Relaxed structures: NiAl(110) on YAlO3(100) (orthorhombic perovskite structure)

The metal film is strained to fit the substrate, and the learned potential PET-MAD placed it. DFT then relaxed the substrate's upper half and the film's two nearest planes, with the rest of the film rigid.

The substrate's slab alone (8 Al, 24 O and 8 Y atoms), relaxed in r2SCAN+rVV10:
40
Lattice="0 5.1685 0 -7.3621 0 0 0 0 28.7274" pbc="T T F"
O -7.245 1.645 5.5
O -3.8 1.644 5.5
Y -1.841 2.442 6.146
O -5.522 4.74 6.191
O -1.841 0.217 6.425
Al -7.26 0.127 6.499
Al -3.785 0.127 6.499
Y -5.522 2.555 6.552
O -3.39 3.669 7.439
O -0.292 3.669 7.439
O -7.042 1.036 8.054
O -4.002 1.036 8.054
Y -1.841 5.053 8.748
O -5.522 3.032 8.93
Al -7.33 2.597 9.038
Al -3.714 2.597 9.038
O -1.841 2.171 9.087
Y -5.522 0.053 9.427
O -3.358 4.101 10.169
O -0.323 4.101 10.169
O -7.044 1.522 10.659
O -4 1.522 10.659
Y -1.841 2.634 11.377
O -5.522 4.752 11.712
Al -3.65 0.01 11.772
Al -0.031 0.01 11.772
O -1.841 0.443 11.88
Y -5.522 2.468 12.069
O -3.361 3.617 12.753
O -0.321 3.617 12.753
O -7.068 1.079 13.378
O -3.975 1.079 13.378
Al -3.577 2.709 14.31
Al -0.104 2.709 14.31
Y -1.841 5.138 14.257
O -5.522 2.803 14.386
O -1.841 2.153 14.617
Y -5.522 5.025 14.677
O -3.562 4.224 15.312
O -0.12 4.224 15.312

The strained film alone (12 Al and 12 Ni atoms), relaxed in r2SCAN+rVV10:
24
Lattice="0 5.1685 0 -7.3621 0 0 0 0 28.7274" pbc="T T F"
Al -6.884 0.226 17.515
Al -4.43 1.949 17.515
Al -1.976 3.671 17.515
Ni -1.977 1.087 17.655
Ni -6.884 2.81 17.655
Ni -4.431 4.532 17.655
Al -3.203 0.225 19.498
Ni -5.657 1.087 19.525
Al -0.749 1.948 19.498
Ni -3.203 2.81 19.525
Al -5.657 3.671 19.498
Ni -0.749 4.533 19.525
Al -6.884 0.225 21.445
Ni -1.976 1.087 21.445
Al -4.43 1.948 21.445
Ni -6.884 2.81 21.445
Al -1.976 3.671 21.445
Ni -4.43 4.532 21.445
Al -3.203 0.226 23.466
Ni -5.657 1.087 23.466
Al -0.749 1.948 23.466
Ni -3.203 2.81 23.466
Al -5.657 3.671 23.466
Ni -0.749 4.532 23.466
